Relaxed surfaces of PbCa7O8 (Fm-3m)

Miller indices refer to the conventional cell with roughly a = 9.7 Å. A slab's termination, or an adsorbate's site, needn't be the most stable one. Unless it was free, the lattice is the bulk crystal's, which may come from another functional.

A (100) slab (21 Ca, 24 O and 3 Pb atoms), relaxed in r2SCAN with the first 16 atoms held:
48
Lattice="6.8678 0 0 0 6.8678 0 0 0 27.2503" pbc="T T F"
O 3.434 3.434 12.366
O 0 0 12.545
O 3.434 0 12.456
Ca 1.717 1.717 12.456
Ca 5.151 1.717 12.456
O 0 3.434 12.456
Ca 1.717 5.151 12.456
Ca 5.151 5.151 12.456
Ca 0 0 14.884
Ca 3.434 0 14.884
O 1.654 1.654 14.884
O 5.214 1.654 14.884
Ca 0 3.434 14.884
Pb 3.434 3.434 14.884
O 1.654 5.214 14.884
O 5.214 5.214 14.884
O 0 0 7.509
Ca 1.73 1.73 7.65
Ca 5.138 1.73 7.65
O 3.434 3.434 7.623
Ca 1.73 5.138 7.65
Ca 5.138 5.138 7.65
O 3.434 0 7.717
O 0 3.434 7.717
Pb 0 0 9.991
Ca 3.434 0 10.039
O 1.783 1.783 10.013
O 5.085 1.783 10.013
Ca 0 3.434 10.039
Ca 3.434 3.434 10.015
O 1.783 5.085 10.013
O 5.085 5.085 10.013
O 3.434 0 17.282
Ca 1.713 1.713 17.31
Ca 5.155 1.713 17.31
O 0 3.434 17.282
Ca 1.713 5.155 17.31
Ca 5.155 5.155 17.31
O 0 0 17.437
O 3.434 3.434 17.388
Ca 3.434 0 19.632
O 1.771 1.771 19.601
O 5.097 1.771 19.601
Ca 0 3.434 19.632
O 1.771 5.097 19.601
O 5.097 5.097 19.601
Ca 3.434 3.434 19.681
Pb 0 0 19.912

A (211) slab (42 Ca, 48 O and 6 Pb atoms), relaxed in r2SCAN:
96
Lattice="6.8678 0 0 0 16.8226 0 0 0 26.9154" pbc="T T F"
Ca 5.208 3.046 7.61
O 1.701 7.21 7.678
O 5.14 7.274 7.764
Ca 4.967 12.158 7.841
Ca 3.39 8.322 8.332
Ca 0.018 8.362 8.297
O 3.711 14.091 8.297
O 3.625 4.029 8.542
O 6.731 4.04 8.637
Pb 0.127 16.747 8.639
Ca 1.744 5.363 8.744
Ca 3.486 16.442 8.819
O 6.679 12.882 8.856
O 5.221 1.152 9.208
Ca 5.14 5.71 9.226
O 5.102 10.165 9.192
O 1.761 1.017 9.56
O 1.658 9.821 9.6
Ca 1.716 13.85 9.623
Ca 5.196 14.106 10.035
Ca 3.408 2.779 10.394
O 6.793 7.111 10.387
Pb 3.278 11.15 10.362
Ca 0.051 2.8 10.466
O 3.473 7.047 10.457
Ca 6.82 11.205 10.474
O 0.042 15.547 10.528
O 3.463 15.492 10.798
Ca 1.695 8.288 11.269
Ca 5.133 8.405 11.275
O 1.786 4.019 11.367
O 5.103 4.035 11.422
O 1.598 12.732 11.617
Ca 1.751 16.81 11.73
Ca 5.154 0.036 11.774
O 5.223 12.728 11.772
Ca 3.429 5.571 12.212
Pb 6.866 5.58 12.154
O 3.426 9.91 12.254
O 3.466 1.474 12.361
O 6.791 9.846 12.399
O 0.006 1.387 12.523
Ca 0.019 13.99 12.747
Ca 3.407 14.019 12.706
O 5.071 7.084 13.303
O 1.819 7.049 13.369
Ca 1.676 11.204 13.441
Ca 1.73 2.789 13.456
Ca 5.164 2.818 13.459
Ca 5.11 11.226 13.474
O 5.253 15.381 13.546
O 1.637 15.346 13.612
Ca 3.453 8.44 14.168
Ca 6.841 8.411 14.21
O 3.44 4.22 14.392
O 3.357 12.585 14.517
O 0.033 4.133 14.554
Ca 6.863 0.036 14.704
O 6.86 12.52 14.661
Pb 3.432 0.027 14.761
Ca 1.721 5.572 15.141
O 1.789 9.703 15.144
Ca 5.185 5.62 15.186
O 5.032 9.698 15.298
O 1.669 1.573 15.493
O 5.22 1.589 15.549
Ca 1.699 14.026 15.641
Ca 5.129 14.142 15.647
O 0.029 6.939 16.117
Ca 3.485 2.807 16.45
O 3.476 6.884 16.387
Ca 3.386 11.225 16.442
Ca 6.842 2.829 16.522
O 3.359 15.319 16.529
O 0.039 15.383 16.458
Pb 6.712 11.28 16.554
Ca 1.762 8.324 16.88
Ca 5.15 8.58 17.292
O 5.091 12.609 17.315
O 5.195 4.59 17.356
O 1.787 4.455 17.707
O 1.668 12.265 17.724
Ca 1.707 16.721 17.689
Ca 0.052 5.989 18.096
O 3.245 9.548 18.06
Ca 5.178 0.244 18.171
O 3.297 1.568 18.278
Pb 3.561 5.683 18.277
O 0.191 1.578 18.373
O 0.277 8.339 18.618
Ca 3.452 14.068 18.619
Ca 6.824 14.108 18.583
Ca 1.533 10.272 19.074
O 1.706 15.156 19.152
O 5.135 15.22 19.237
Ca 1.774 2.562 19.305

A (210) slab (35 Ca, 40 O and 5 Pb atoms), relaxed in r2SCAN with the first 32 atoms held:
80
Lattice="9.7126 0 0 -4.8563 10.859 0 0 0 24.9132" pbc="T T F"
O 4.856 2.092 10.808
Ca 2.428 2.172 10.848
Ca 7.284 2.172 10.848
O -2.428 7.601 10.848
Ca 0 7.601 10.848
O 2.428 7.601 10.848
Ca 4.856 7.601 10.848
O 0 2.252 10.888
Ca 0 4.344 11.934
O 2.339 4.344 11.934
Pb 4.856 4.344 11.934
O 7.374 4.344 11.934
Ca -2.428 9.773 11.934
O 0 9.813 11.854
Ca 2.428 9.773 11.934
O 4.856 9.733 12.014
Ca 0 1.086 13.02
O 2.428 1.086 13.02
Ca 4.856 1.086 13.02
O 7.284 1.086 13.02
O 0 6.435 12.98
Ca -2.428 6.515 13.02
Ca 2.428 6.515 13.02
O 4.856 6.595 13.06
O 0 3.298 14.025
Ca 2.428 3.258 14.105
Ca 7.284 3.258 14.105
O -2.518 8.687 14.105
Pb 0 8.687 14.105
O 2.518 8.687 14.105
Ca 4.856 8.687 14.105
O 4.856 3.218 14.186
Pb 0 6.649 7.52
O 0 1.372 7.583
Ca 4.856 6.685 7.624
Ca 2.478 1.342 7.651
O 4.856 1.323 7.678
Ca 7.234 1.342 7.651
O -2.535 6.689 7.762
O 2.535 6.689 7.762
O 0 8.551 8.732
O 4.856 8.567 8.74
O 2.43 3.209 8.815
Ca 4.856 3.237 8.796
O 7.283 3.209 8.815
Ca 0 3.267 8.763
Ca -2.442 8.625 8.767
Ca 2.442 8.625 8.767
Pb 0 0.011 9.536
O 4.856 5.469 9.542
O 2.542 0.024 9.57
O 7.171 0.024 9.57
Ca 2.443 5.42 9.627
Ca 7.269 5.42 9.627
O 0 5.492 9.606
Ca 0 10.843 9.59
O 4.856 10.793 15.184
Ca 2.405 0.067 15.292
Ca 7.308 0.067 15.292
Ca 0 5.424 15.252
O 2.437 5.443 15.272
O 7.275 5.443 15.272
Ca 4.856 5.502 15.282
O 4.856 0.115 15.394
Ca 4.856 2.248 16.225
O 2.465 2.307 16.192
O 7.247 2.307 16.192
Ca -2.448 7.674 16.175
Ca 2.448 7.674 16.175
O 4.856 7.663 16.209
O 0 7.583 16.306
Pb 0 2.128 16.658
Ca 2.496 4.247 17.223
Ca 7.216 4.247 17.223
O 0 4.259 17.223
O 4.856 4.256 17.226
O -2.421 9.638 17.18
O 2.421 9.638 17.18
Ca 4.856 9.648 17.211
Ca 0 9.603 17.251

A (311) slab (28 Ca, 32 O and 4 Pb atoms), relaxed in r2SCAN with the first 22 atoms held:
64
Lattice="6.8678 0 0 -3.4339 11.389 0 0 0 26.7338" pbc="T T F"
O 0 5.139 11.252
Ca 0 1.035 11.903
Pb 3.434 1.035 11.903
Ca -1.717 6.73 11.903
Ca 1.717 6.73 11.903
O 0 8.283 12.635
O 3.434 8.321 12.554
O 1.654 2.646 12.662
O 5.214 2.646 12.662
Ca 0 4.141 13.367
Ca 3.434 4.141 13.367
Ca -1.717 9.836 13.367
Ca 1.717 9.836 13.367
O 0 0 14.099
O -1.654 5.637 14.072
O 1.654 5.637 14.072
O 0 11.351 14.18
Ca 1.717 1.553 14.831
Ca 5.151 1.553 14.831
Ca 0 7.248 14.831
Pb 3.434 7.248 14.831
O 0 3.144 15.482
Ca 1.706 9.252 7.717
Ca -0.007 3.54 7.799
O 3.273 10.584 8.346
O 1.48 4.924 8.426
O 5.253 4.872 8.378
Pb -0.198 6.627 8.406
O 0.15 10.501 8.47
Ca 1.747 0.37 8.969
Ca 3.365 6.089 9.037
Ca 5.117 0.613 9.174
O -0.009 2.187 9.569
O 1.799 7.885 9.565
O 3.392 2.112 9.705
O -1.708 7.662 9.808
Ca 3.488 9.305 10.361
Ca 1.705 3.663 10.454
Ca 5.139 3.72 10.476
Ca -0.014 9.295 10.451
O -1.796 10.8 11.088
O 3.408 5.203 11.169
O 1.842 10.812 11.187
O 3.417 3.097 15.501
O -1.651 8.856 15.5
O 1.673 8.871 15.591
Ca 5.218 4.628 16.3
Ca 1.625 4.673 16.34
Ca 0.041 10.343 16.31
Ca 3.386 10.414 16.299
O 5.152 0.603 16.878
O -0.008 6.268 16.866
O 1.787 0.381 17.093
O 3.37 6.088 17.441
Ca 3.419 1.989 17.51
Ca -1.712 7.684 17.571
Ca 1.673 7.926 17.763
Pb -0.129 2.08 18.169
O 1.83 3.44 18.33
O 4.971 3.487 18.339
O 3.56 9.169 18.262
O -0.188 9.151 18.36
Ca -1.772 10.474 18.96
Ca 3.368 4.71 19.092
